Relaxed structures from a DFT study of Te on O's site at the inversion domain boundary of the type IDB* on (10-10) in ZnO (P63mc)

They can include metastable forms and reference structures, such as a clean host or a free molecule. Learned potentials proposed many of the starting structures, and made any amorphous part.

A guest at one site (O143TeZn144), relaxed in r2SCAN:
288
Lattice="9.7068 0 0 0 10.4233 0 0 0 33.7427" pbc="T T T"
Zn 3.289 10.379 0.73
Zn 6.418 10.379 0.73
O 3.24 3.185 0.838
O 6.467 3.185 0.838
Zn 0 5.136 0.839
Zn 3.247 5.155 0.838
Zn 6.46 5.155 0.838
O 0 8.438 0.827
O 3.256 8.405 0.814
O 6.451 8.405 0.814
O 0 3.163 0.87
Zn 0 10.422 0.853
O 1.696 0.592 1.669
O 4.854 0.585 1.743
O 8.011 0.592 1.669
O 1.619 5.807 1.729
O 8.088 5.807 1.729
Zn 1.62 7.766 1.7
Zn 8.087 7.766 1.7
Zn 1.631 2.576 1.824
Zn 4.854 2.569 1.785
Zn 8.076 2.576 1.824
O 4.854 5.786 1.797
Zn 4.854 7.759 1.772
Zn 1.945 10.214 3.439
Zn 7.762 10.214 3.439
O 1.688 3.381 3.618
O 8.019 3.381 3.619
Zn 1.669 5.356 3.635
Zn 8.039 5.356 3.635
O 1.681 8.267 3.61
O 8.026 8.267 3.61
O 4.854 8.411 3.632
Zn 4.854 10.388 3.61
O 4.854 3.175 3.657
Zn 4.854 5.141 3.666
O 3.315 0.596 4.598
O 6.392 0.596 4.598
Zn 3.206 2.575 4.579
Zn 6.501 2.575 4.579
Zn 0 3.175 4.614
O 0 5.826 4.624
O 3.28 5.803 4.647
O 6.427 5.803 4.647
Zn 3.289 7.759 4.632
Zn 6.418 7.759 4.632
Zn 0 7.864 4.611
Te 0 0.67 4.676
Zn 3.22 0.009 6.488
Zn 6.487 0.009 6.488
O 3.217 3.164 6.475
O 6.49 3.164 6.475
Zn 3.248 5.143 6.509
Zn 6.459 5.143 6.509
O 3.248 8.444 6.472
O 6.459 8.444 6.472
O 0 3.375 6.589
Zn 0 5.35 6.578
O 0 8.27 6.574
Zn 0 10.201 7.006
O 4.853 0.568 7.419
Zn 1.588 2.593 7.416
Zn 4.853 2.587 7.38
Zn 8.119 2.593 7.416
O 4.853 5.794 7.42
Zn 1.693 7.798 7.435
Zn 4.853 7.831 7.403
Zn 8.014 7.798 7.435
O 1.674 5.795 7.456
O 8.033 5.795 7.456
O 1.683 0.553 7.581
O 8.024 0.553 7.581
Zn 4.853 0.629 9.38
O 1.62 2.695 9.398
O 4.853 2.663 9.356
O 8.087 2.695 9.398
Zn 1.628 5.845 9.422
Zn 4.853 5.849 9.385
Zn 8.078 5.845 9.422
O 1.626 7.88 9.401
O 4.853 7.879 9.369
O 8.08 7.88 9.4
Zn 1.659 0.686 9.529
Zn 8.048 0.685 9.529
O 0 0.045 10.341
Zn 0 3.291 10.302
Zn 3.254 3.277 10.291
Zn 6.452 3.277 10.291
O 0 5.268 10.319
O 3.25 5.254 10.322
O 6.456 5.254 10.322
Zn 0 8.485 10.294
Zn 3.246 8.483 10.304
Zn 6.46 8.483 10.304
O 3.276 0.034 10.366
O 6.43 0.034 10.366
Zn 0 0.682 12.212
Zn 3.253 0.685 12.221
Zn 6.453 0.685 12.221
O 0 2.655 12.176
O 3.24 2.657 12.172
O 6.466 2.657 12.172
Zn 0 5.9 12.189
Zn 3.24 5.89 12.188
Zn 6.466 5.89 12.188
O 0 7.872 12.175
O 3.239 7.862 12.18
O 6.466 7.862 12.18
O 1.622 0.047 13.117
O 4.853 0.04 13.148
O 8.084 0.047 13.117
Zn 1.62 3.283 13.098
Zn 4.853 3.284 13.108
Zn 8.086 3.283 13.098
O 1.618 5.259 13.104
O 4.853 5.258 13.115
O 8.088 5.259 13.104
Zn 1.62 8.493 13.1
Zn 4.853 8.489 13.113
Zn 8.086 8.493 13.1
Zn 1.618 0.676 14.982
Zn 4.853 0.677 15.004
Zn 8.088 0.676 14.982
O 1.618 2.651 14.966
O 4.853 2.652 14.975
O 8.087 2.651 14.966
Zn 1.618 5.886 14.97
Zn 4.853 5.885 14.98
Zn 8.088 5.886 14.97
O 1.617 7.862 14.968
O 4.853 7.859 14.979
O 8.088 7.862 14.968
O -0.001 0.042 15.902
O 3.23 0.041 15.911
O 6.475 0.041 15.911
Zn -0.001 3.279 15.893
Zn 3.233 3.28 15.899
Zn 6.473 3.28 15.899
O -0.001 5.255 15.895
O 3.233 5.254 15.9
O 6.473 5.254 15.9
Zn -0.001 8.489 15.895
Zn 3.233 8.489 15.9
Zn 6.473 8.489 15.9
Zn -0.001 0.67 17.766
Zn 3.233 0.671 17.774
Zn 6.472 0.671 17.774
O -0.001 2.646 17.759
O 3.234 2.646 17.763
O 6.471 2.646 17.763
Zn -0.001 5.881 17.761
Zn 3.234 5.881 17.765
Zn 6.471 5.881 17.766
O -0.001 7.857 17.759
O 3.234 7.856 17.764
O 6.471 7.856 17.764
O 1.615 0.038 18.693
O 4.853 0.038 18.693
O 8.091 0.038 18.693
Zn 1.616 3.275 18.688
Zn 4.853 3.275 18.689
Zn 8.09 3.275 18.688
O 1.616 5.25 18.689
O 4.853 5.25 18.69
O 8.09 5.25 18.689
Zn 1.616 8.486 18.688
Zn 4.853 8.486 18.688
Zn 8.09 8.486 18.688
Zn 1.617 0.665 20.558
Zn 4.853 0.665 20.559
Zn 8.089 0.665 20.558
O 1.617 2.641 20.552
O 4.853 2.641 20.553
O 8.088 2.642 20.552
Zn 1.617 5.876 20.556
Zn 4.853 5.876 20.557
Zn 8.088 5.876 20.557
O 1.617 7.852 20.552
O 4.853 7.852 20.552
O 8.088 7.852 20.552
O -0.001 0.034 21.478
O 3.235 0.034 21.479
O 6.471 0.034 21.479
Zn -0.001 3.274 21.472
Zn 3.235 3.274 21.473
Zn 6.471 3.274 21.473
O -0.001 5.246 21.479
O 3.235 5.246 21.48
O 6.471 5.246 21.48
Zn -0.001 8.485 21.47
Zn 3.235 8.485 21.471
Zn 6.471 8.485 21.471
O 0 2.632 23.338
O 3.235 2.632 23.339
O 6.471 2.632 23.339
O 0 7.841 23.335
O 3.236 7.841 23.337
O 6.47 7.841 23.337
Zn -0.001 0.654 23.351
Zn 3.235 0.654 23.353
Zn 6.47 0.654 23.353
Zn -0.001 5.863 23.355
Zn 3.235 5.863 23.356
Zn 6.47 5.863 23.356
Zn 1.617 3.231 24.245
Zn 4.853 3.231 24.247
Zn 8.089 3.231 24.245
Zn 1.617 8.44 24.239
Zn 4.853 8.442 24.241
Zn 8.089 8.44 24.239
O 1.617 0.044 24.251
O 4.853 0.045 24.254
O 8.089 0.044 24.251
O 1.617 5.259 24.26
O 4.853 5.258 24.261
O 8.089 5.259 24.26
Zn 1.615 0.004 26.214
Zn 4.853 0.005 26.219
Zn 8.092 0.004 26.214
O 1.616 3.189 26.21
O 4.853 3.189 26.213
O 8.09 3.189 26.21
Zn 1.616 5.215 26.225
Zn 4.853 5.215 26.227
Zn 8.09 5.215 26.225
O 1.616 8.399 26.205
O 4.853 8.4 26.207
O 8.091 8.399 26.205
O 0 0.605 27.121
O 3.232 0.606 27.114
O 6.475 0.606 27.114
Zn 0 2.584 27.118
Zn 3.234 2.583 27.115
Zn 6.473 2.583 27.115
O 0 5.815 27.135
O 3.234 5.815 27.131
O 6.472 5.815 27.131
Zn 0 7.792 27.111
Zn 3.234 7.793 27.106
Zn 6.473 7.793 27.106
O 0 3.201 28.993
O 3.23 3.201 28.991
O 6.477 3.201 28.991
Zn 0 5.172 29.002
Zn 3.231 5.172 28.997
Zn 6.476 5.172 28.997
O 0 8.411 28.987
O 3.231 8.411 28.982
O 6.476 8.411 28.982
Zn 0 10.384 28.985
Zn 3.225 10.384 28.977
Zn 6.482 10.384 28.977
O 1.614 0.595 29.905
O 4.853 0.6 29.864
O 8.093 0.595 29.905
Zn 1.615 2.572 29.923
Zn 4.853 2.574 29.908
Zn 8.091 2.572 29.923
O 1.618 5.805 29.924
O 4.853 5.803 29.911
O 8.089 5.805 29.924
Zn 1.617 7.781 29.912
Zn 4.853 7.777 29.892
Zn 8.09 7.781 29.912
Zn 4.854 10.377 31.711
O 1.611 3.198 31.792
O 4.854 3.199 31.775
O 8.096 3.198 31.792
Zn 1.616 5.173 31.791
Zn 4.854 5.17 31.775
Zn 8.092 5.173 31.791
O 1.619 8.407 31.781
O 4.854 8.403 31.76
O 8.089 8.407 31.781
Zn 1.607 10.384 31.77
Zn 8.101 10.384 31.77
O 3.251 0.6 32.637
O 6.456 0.6 32.637
O 0 0.589 32.708
Zn 0 2.565 32.734
Zn 3.237 2.576 32.712
Zn 6.471 2.576 32.712
O 0 5.803 32.723
O 3.241 5.795 32.715
O 6.466 5.795 32.715
Zn 0 7.781 32.708
Zn 3.242 7.767 32.691
Zn 6.465 7.767 32.691

A guest at one site (O143TeZn144), relaxed in r2SCAN:
288
Lattice="9.7068 0 0 0 10.4233 0 0 0 33.7427" pbc="T T T"
O 3.293 3.217 0.705
O 9.647 3.217 0.704
O 3.292 8.44 0.818
O 9.649 8.44 0.818
Zn 3.307 10.4 0.807
Zn 9.634 10.4 0.807
O 6.47 3.211 0.853
Zn 0.031 5.2 0.859
Zn 3.204 5.2 0.859
Zn 6.471 5.183 0.874
O 6.471 8.431 0.853
Zn 6.471 10.413 0.852
Zn 1.617 2.413 1.334
O 1.617 0.473 1.706
O 1.617 6.011 1.702
Zn 1.617 7.987 1.721
O 4.863 0.643 1.796
O 8.078 0.643 1.796
Zn 4.835 2.631 1.803
Zn 8.106 2.631 1.803
O 4.839 5.791 1.808
O 8.103 5.791 1.808
Zn 4.864 7.766 1.788
Zn 8.077 7.766 1.788
Te 1.617 3.315 3.644
O 4.9 8.44 3.637
O 8.041 8.44 3.637
Zn 4.907 10.399 3.639
Zn 8.034 10.399 3.639
Zn 1.617 0.078 3.669
O 4.929 3.224 3.688
O 8.012 3.224 3.688
Zn 4.823 5.208 3.701
Zn 8.118 5.208 3.701
Zn 1.617 5.821 3.67
O 1.617 8.46 3.665
O 6.471 5.806 4.623
Zn 6.471 7.769 4.612
Zn 3.289 7.992 4.646
Zn 9.652 7.992 4.646
O 3.3 0.465 4.673
O 9.641 0.465 4.673
O 6.471 0.617 4.65
Zn 6.47 2.59 4.669
O 3.308 6.019 4.664
O 9.633 6.019 4.664
Zn 3.568 2.405 4.849
Zn 9.373 2.405 4.849
O 6.47 3.223 6.537
Zn 3.249 5.213 6.463
Zn 6.47 5.21 6.501
Zn 9.692 5.213 6.463
O 6.471 8.424 6.482
Zn 6.471 10.403 6.523
O 3.316 3.228 6.617
O 9.625 3.228 6.617
O 3.236 8.442 6.556
O 9.705 8.442 6.556
Zn 3.241 10.403 6.599
Zn 9.7 10.403 6.599
O 1.617 0.638 7.435
Zn 1.617 2.67 7.412
O 1.617 5.759 7.402
O 4.857 5.795 7.43
O 8.084 5.795 7.43
Zn 1.617 7.782 7.411
Zn 4.867 7.813 7.419
Zn 8.074 7.813 7.419
O 4.873 0.599 7.464
O 8.068 0.599 7.464
Zn 4.909 2.637 7.54
Zn 8.032 2.637 7.54
Zn 4.859 0.595 9.434
Zn 8.082 0.595 9.434
Zn 1.617 0.651 9.405
O 1.617 2.671 9.394
Zn 1.617 5.8 9.374
Zn 4.853 5.828 9.395
Zn 8.088 5.828 9.395
O 1.617 7.829 9.379
O 4.855 7.858 9.387
O 8.086 7.858 9.387
O 4.869 2.623 9.479
O 8.072 2.623 9.479
O 0.013 0.01 10.311
O 3.222 0.01 10.311
Zn 0.006 3.254 10.32
Zn 3.228 3.254 10.32
O 3.236 5.23 10.305
O 6.47 5.237 10.315
O 9.705 5.23 10.305
Zn 6.47 8.444 10.307
Zn 0.008 8.452 10.285
Zn 3.226 8.452 10.285
O 6.47 10.421 10.342
Zn 6.47 3.263 10.375
Zn 0.002 0.651 12.181
Zn 3.232 0.651 12.181
Zn 6.47 0.652 12.202
O 0.004 2.624 12.19
O 3.23 2.624 12.19
O 6.47 2.623 12.23
Zn 0.001 5.87 12.173
Zn 3.233 5.87 12.173
Zn 6.47 5.867 12.189
O 0 7.842 12.166
O 3.234 7.842 12.166
O 6.47 7.837 12.184
O 1.617 0.019 13.106
O 4.846 0.019 13.108
O 8.095 0.019 13.108
Zn 1.617 3.259 13.113
Zn 4.841 3.258 13.121
Zn 8.1 3.258 13.121
O 1.617 5.236 13.098
O 4.848 5.234 13.101
O 8.093 5.234 13.101
Zn 1.617 8.467 13.094
Zn 4.848 8.467 13.098
Zn 8.093 8.467 13.098
Zn 1.617 0.653 14.969
Zn 4.85 0.652 14.973
Zn 8.091 0.652 14.973
O 1.617 2.629 14.976
O 4.849 2.627 14.983
O 8.092 2.627 14.983
Zn 1.617 5.866 14.964
Zn 4.851 5.866 14.967
Zn 8.09 5.866 14.967
O 1.617 7.841 14.962
O 4.851 7.841 14.966
O 8.09 7.841 14.966
O 0.001 0.022 15.898
O 3.233 0.022 15.898
O 6.47 0.023 15.894
Zn 0.002 3.261 15.903
Zn 3.232 3.261 15.903
Zn 6.47 3.26 15.898
O 0.001 5.237 15.893
O 3.233 5.237 15.893
O 6.47 5.236 15.891
Zn 0.001 8.471 15.892
Zn 3.233 8.471 15.892
Zn 6.47 8.47 15.89
Zn 0 0.655 17.761
Zn 3.234 0.655 17.761
Zn 6.47 0.655 17.759
O 0 2.63 17.765
O 3.234 2.63 17.765
O 6.47 2.631 17.763
Zn 0 5.868 17.758
Zn 3.235 5.868 17.758
Zn 6.47 5.867 17.756
O 0 7.843 17.757
O 3.235 7.843 17.757
O 6.47 7.843 17.756
O 1.617 0.026 18.687
O 4.853 0.026 18.686
O 8.088 0.026 18.686
Zn 1.617 3.264 18.687
Zn 4.853 3.263 18.685
Zn 8.088 3.263 18.685
O 1.617 5.239 18.685
O 4.853 5.239 18.684
O 8.088 5.239 18.684
Zn 1.617 8.474 18.683
Zn 4.853 8.474 18.682
Zn 8.088 8.474 18.682
O 4.852 2.633 20.549
O 8.089 2.633 20.549
Zn 4.853 5.869 20.55
Zn 8.088 5.869 20.55
O 1.617 7.845 20.548
O 4.853 7.845 20.548
O 8.088 7.845 20.548
Zn 1.617 0.657 20.552
Zn 4.853 0.657 20.551
Zn 8.088 0.657 20.551
O 1.617 2.633 20.55
Zn 1.617 5.87 20.551
O -0.001 0.029 21.475
O 3.235 0.029 21.475
O 6.47 0.029 21.475
Zn 0 3.269 21.466
Zn 3.235 3.269 21.466
Zn 6.471 3.269 21.465
O -0.001 5.241 21.474
O 3.235 5.241 21.474
O 6.47 5.241 21.473
Zn -0.001 8.48 21.467
Zn 3.235 8.48 21.467
Zn 6.471 8.481 21.467
Zn 0 0.651 23.35
Zn 3.234 0.651 23.35
Zn 6.471 0.651 23.35
O 0.002 2.629 23.331
O 3.233 2.629 23.331
O 6.471 2.629 23.331
Zn 0.001 5.864 23.349
Zn 3.233 5.864 23.349
Zn 6.471 5.865 23.348
O 0.001 7.842 23.334
O 3.234 7.842 23.334
O 6.471 7.842 23.334
Zn 1.617 3.233 24.237
Zn 4.851 3.235 24.228
Zn 8.09 3.235 24.228
Zn 1.617 8.441 24.243
Zn 4.852 8.441 24.239
Zn 8.089 8.441 24.239
O 1.617 0.045 24.256
O 4.852 0.045 24.252
O 8.089 0.045 24.252
O 1.617 5.26 24.256
O 4.852 5.261 24.251
O 8.089 5.261 24.251
Zn 1.617 0.004 26.222
Zn 4.85 0.003 26.217
Zn 8.092 0.003 26.217
O 1.617 3.191 26.201
O 4.848 3.19 26.191
O 8.093 3.19 26.191
Zn 1.617 5.218 26.223
Zn 4.851 5.218 26.218
Zn 8.09 5.218 26.218
O 1.617 8.4 26.209
O 4.85 8.4 26.205
O 8.091 8.4 26.205
O -0.001 0.606 27.126
O 3.235 0.606 27.126
O 6.471 0.605 27.116
Zn 3.236 2.585 27.099
Zn 6.471 2.582 27.078
Zn 9.705 2.585 27.099
O 3.236 5.817 27.129
O 6.471 5.819 27.12
O 9.705 5.817 27.129
Zn 0 7.795 27.115
Zn 3.235 7.795 27.115
Zn 6.471 7.796 27.105
O 6.471 3.215 28.942
O 3.239 3.208 28.972
O 9.702 3.208 28.972
Zn 3.238 5.182 29
Zn 6.471 5.185 28.99
Zn 9.704 5.182 29
O 0 8.417 28.991
O 3.234 8.417 28.991
O 6.471 8.417 28.98
Zn 3.236 10.389 28.994
Zn 6.471 10.387 28.98
Zn 9.705 10.389 28.994
O 1.617 0.599 29.913
O 4.858 0.602 29.907
O 8.084 0.602 29.907
Zn 1.617 2.575 29.878
Zn 4.87 2.579 29.874
Zn 8.071 2.579 29.874
O 1.617 5.815 29.917
O 4.857 5.816 29.919
O 8.085 5.816 29.919
Zn 1.617 7.791 29.92
Zn 4.856 7.791 29.913
Zn 8.085 7.791 29.913
O 1.617 3.21 31.742
O 4.9 3.222 31.727
O 8.041 3.222 31.727
Zn 1.617 5.19 31.788
Zn 4.865 5.196 31.792
Zn 8.076 5.196 31.792
O 1.617 8.417 31.792
O 4.861 8.42 31.779
O 8.08 8.42 31.779
Zn 1.617 10.392 31.782
Zn 4.868 10.393 31.771
Zn 8.073 10.393 31.771
Zn 3.279 2.588 32.593
Zn 9.662 2.588 32.593
O 3.244 0.611 32.688
O 6.471 0.606 32.724
O 9.697 0.611 32.688
Zn 6.471 2.589 32.733
O 3.239 5.811 32.714
O 6.471 5.822 32.747
O 9.702 5.811 32.714
Zn 3.244 7.782 32.707
Zn 6.471 7.8 32.731
Zn 9.698 7.782 32.707

A guest at one site (O143TeZn144), relaxed in r2SCAN:
288
Lattice="9.7068 0 0 0 10.4233 0 0 0 33.7427" pbc="T T T"
Zn 3.57 10.219 0.634
Zn 9.373 10.219 0.634
O 3.309 3.393 0.817
O 9.634 3.393 0.817
Zn 3.289 5.368 0.831
Zn 9.654 5.368 0.831
O 3.299 8.275 0.812
O 9.644 8.275 0.812
O 6.471 8.42 0.836
Zn 6.471 10.397 0.81
O 6.471 3.184 0.855
Zn 6.471 5.151 0.864
O 4.933 0.605 1.8
O 8.01 0.605 1.8
Te 1.618 0.691 1.849
Zn 4.826 2.587 1.783
Zn 8.117 2.587 1.783
Zn 1.618 3.197 1.814
O 1.618 5.838 1.819
O 4.899 5.817 1.845
O 8.044 5.817 1.845
Zn 4.906 7.776 1.844
Zn 8.037 7.776 1.844
Zn 1.618 7.879 1.818
Zn 4.835 0.012 3.684
Zn 8.108 0.012 3.684
O 4.839 3.171 3.676
O 8.104 3.171 3.676
Zn 4.864 5.147 3.696
Zn 8.079 5.147 3.696
O 4.864 8.446 3.685
O 8.079 8.446 3.685
O 1.618 3.389 3.782
Zn 1.618 5.365 3.765
O 1.618 8.279 3.78
Zn 1.618 10.219 4.162
O 6.472 0.591 4.629
Zn 0.031 2.577 4.621
Zn 3.205 2.577 4.621
Zn 6.472 2.561 4.605
O 6.471 5.809 4.631
Zn 6.471 7.787 4.62
O 3.293 5.817 4.667
O 9.65 5.817 4.667
Zn 3.308 7.774 4.667
Zn 9.635 7.774 4.667
O 3.296 0.598 4.784
O 9.647 0.598 4.784
O 3.24 3.197 6.512
O 6.472 3.207 6.478
O 9.703 3.197 6.512
Zn 3.244 5.17 6.533
Zn 6.472 5.187 6.507
Zn 9.699 5.17 6.533
O 3.246 8.422 6.529
O 6.472 8.417 6.491
O 9.697 8.422 6.529
Zn 6.472 10.401 6.5
Zn 3.279 10.399 6.649
Zn 9.664 10.399 6.649
Zn 1.618 2.607 7.419
Zn 4.866 2.609 7.415
Zn 8.077 2.609 7.415
O 1.618 5.787 7.424
O 4.862 5.786 7.438
O 8.081 5.787 7.438
Zn 1.618 7.81 7.412
Zn 4.87 7.811 7.425
Zn 8.073 7.811 7.425
O 1.618 0.573 7.475
O 4.903 0.586 7.487
O 8.04 0.585 7.487
Zn 1.618 0.643 9.439
Zn 4.87 0.647 9.443
Zn 8.073 0.647 9.443
O 1.618 2.665 9.389
O 4.857 2.672 9.388
O 8.086 2.672 9.388
Zn 1.618 5.839 9.394
Zn 4.857 5.835 9.403
Zn 8.087 5.835 9.403
O 1.618 7.868 9.381
O 4.858 7.865 9.389
O 8.085 7.865 9.389
O 3.242 0.03 10.322
O 9.702 0.03 10.322
Zn -0.001 3.269 10.293
Zn 3.237 3.269 10.293
Zn 6.472 3.27 10.302
O 0.002 5.246 10.308
O 3.234 5.246 10.308
O 6.472 5.246 10.318
Zn 0 8.474 10.287
Zn 3.237 8.474 10.287
Zn 6.472 8.472 10.3
O 6.472 0.025 10.351
Zn -0.001 0.671 12.188
Zn 3.237 0.671 12.188
Zn 6.472 0.673 12.208
O 0 2.644 12.169
O 3.236 2.644 12.169
O 6.472 2.646 12.176
Zn 0.001 5.885 12.175
Zn 3.235 5.885 12.175
Zn 6.472 5.883 12.184
O 0 7.857 12.165
O 3.236 7.857 12.165
O 6.472 7.854 12.176
O 1.618 0.036 13.102
O 4.85 0.035 13.111
O 8.094 0.035 13.111
Zn 1.618 3.273 13.093
Zn 4.852 3.274 13.097
Zn 8.092 3.274 13.097
O 1.618 5.249 13.095
O 4.851 5.249 13.098
O 8.092 5.249 13.098
Zn 1.618 8.483 13.091
Zn 4.852 8.483 13.095
Zn 8.092 8.483 13.095
Zn 1.618 0.667 14.966
Zn 4.852 0.668 14.974
Zn 8.091 0.668 14.974
O 1.618 2.643 14.96
O 4.853 2.643 14.963
O 8.09 2.643 14.963
Zn 1.618 5.878 14.961
Zn 4.853 5.878 14.964
Zn 8.09 5.878 14.964
O 1.618 7.853 14.958
O 4.853 7.853 14.962
O 8.09 7.853 14.962
O 0.003 0.035 15.892
O 3.234 0.035 15.892
O 6.472 0.035 15.892
Zn 0.002 3.272 15.888
Zn 3.235 3.272 15.888
Zn 6.472 3.272 15.889
O 0.002 5.247 15.888
O 3.235 5.247 15.888
O 6.472 5.248 15.888
Zn 0.002 8.482 15.886
Zn 3.235 8.482 15.886
Zn 6.472 8.482 15.886
Zn 0.001 0.665 17.755
Zn 3.236 0.665 17.755
Zn 6.472 0.665 17.756
O 0.001 2.641 17.753
O 3.236 2.641 17.753
O 6.472 2.641 17.753
Zn 0.001 5.876 17.753
Zn 3.236 5.876 17.753
Zn 6.472 5.876 17.753
O 0.001 7.851 17.751
O 3.236 7.851 17.751
O 6.472 7.851 17.751
O 1.618 0.033 18.678
O 4.854 0.033 18.678
O 8.09 0.033 18.678
Zn 1.618 3.271 18.678
Zn 4.854 3.271 18.679
Zn 8.09 3.271 18.679
O 1.618 5.246 18.679
O 4.854 5.246 18.679
O 8.09 5.246 18.679
Zn 1.618 8.481 18.675
Zn 4.854 8.481 18.676
Zn 8.09 8.481 18.676
Zn 1.618 0.663 20.542
Zn 4.854 0.662 20.544
Zn 8.089 0.662 20.544
O 1.618 2.639 20.543
O 4.854 2.638 20.544
O 8.089 2.638 20.544
Zn 1.618 5.873 20.545
Zn 4.854 5.873 20.546
Zn 8.089 5.873 20.546
O 1.618 7.849 20.54
O 4.854 7.849 20.541
O 8.09 7.849 20.541
O 0.001 0.032 21.463
O 3.235 0.032 21.463
O 6.472 0.032 21.465
Zn 0.001 3.272 21.463
Zn 3.236 3.272 21.463
Zn 6.472 3.271 21.464
O 0.001 5.244 21.469
O 3.236 5.244 21.469
O 6.472 5.244 21.47
Zn 0.001 8.483 21.459
Zn 3.236 8.483 21.459
Zn 6.472 8.483 21.459
Zn 0.004 0.654 23.335
Zn 3.233 0.654 23.335
Zn 6.472 0.653 23.339
O 0.002 2.632 23.33
O 3.234 2.632 23.33
O 6.472 2.632 23.332
Zn 0.002 5.862 23.345
Zn 3.235 5.862 23.345
Zn 6.472 5.861 23.346
O 0.002 7.839 23.324
O 3.234 7.839 23.324
O 6.472 7.839 23.325
O 1.618 0.044 24.239
O 4.851 0.043 24.231
O 8.093 0.043 24.231
Zn 1.618 3.232 24.24
Zn 4.852 3.23 24.237
Zn 8.091 3.23 24.237
O 4.853 5.258 24.25
O 8.091 5.258 24.25
Zn 1.618 8.44 24.231
Zn 4.852 8.44 24.226
Zn 8.091 8.44 24.226
O 1.618 5.26 24.254
Zn 1.618 0.008 26.202
Zn 4.842 0.01 26.194
Zn 8.101 0.01 26.194
O 1.618 3.193 26.206
O 4.848 3.192 26.203
O 8.095 3.192 26.203
Zn 1.618 5.219 26.22
Zn 4.849 5.217 26.215
Zn 8.094 5.217 26.215
O 1.618 8.402 26.197
O 4.849 8.403 26.192
O 8.094 8.403 26.192
O 0.005 0.609 27.109
O 3.232 0.609 27.109
O 6.472 0.614 27.065
Zn 0.003 2.588 27.116
Zn 3.233 2.588 27.116
Zn 6.472 2.59 27.1
O 0.001 5.819 27.129
O 3.236 5.819 27.129
O 6.472 5.817 27.114
Zn 0.001 7.797 27.103
Zn 3.235 7.797 27.103
Zn 6.472 7.793 27.082
Zn 6.472 10.381 28.913
O 0.008 3.207 28.993
O 3.229 3.207 28.993
O 6.472 3.207 28.975
Zn 0.003 5.179 28.997
Zn 3.234 5.179 28.997
Zn 6.472 5.176 28.98
O 0 8.415 28.981
O 3.237 8.415 28.981
O 6.472 8.411 28.959
Zn 0.012 10.389 28.975
Zn 3.225 10.389 28.975
O 4.87 0.609 29.834
O 8.073 0.609 29.834
O 1.618 0.598 29.907
Zn 1.618 2.574 29.933
Zn 4.855 2.585 29.909
Zn 8.088 2.585 29.909
O 1.618 5.812 29.922
O 4.859 5.804 29.913
O 8.084 5.804 29.913
Zn 1.618 7.79 29.907
Zn 4.861 7.777 29.889
Zn 8.082 7.777 29.889
Zn 4.909 10.388 31.67
Zn 8.034 10.388 31.67
Zn 1.618 0.008 31.796
O 1.618 3.171 31.813
O 4.859 3.194 31.779
O 8.084 3.194 31.779
Zn 1.618 5.144 31.782
Zn 4.866 5.164 31.779
Zn 8.077 5.164 31.779
O 1.618 8.448 31.77
O 4.875 8.414 31.757
O 8.068 8.414 31.757
O 3.316 0.601 32.608
O 9.627 0.601 32.608
Zn 3.238 7.777 32.642
Zn 9.705 7.777 32.643
O 6.472 0.594 32.686
Zn 6.472 2.579 32.727
O 3.237 5.818 32.669
O 6.472 5.796 32.738
O 9.706 5.818 32.669
Zn 6.472 7.77 32.719
Zn 3.25 2.586 32.766
Zn 9.693 2.586 32.766
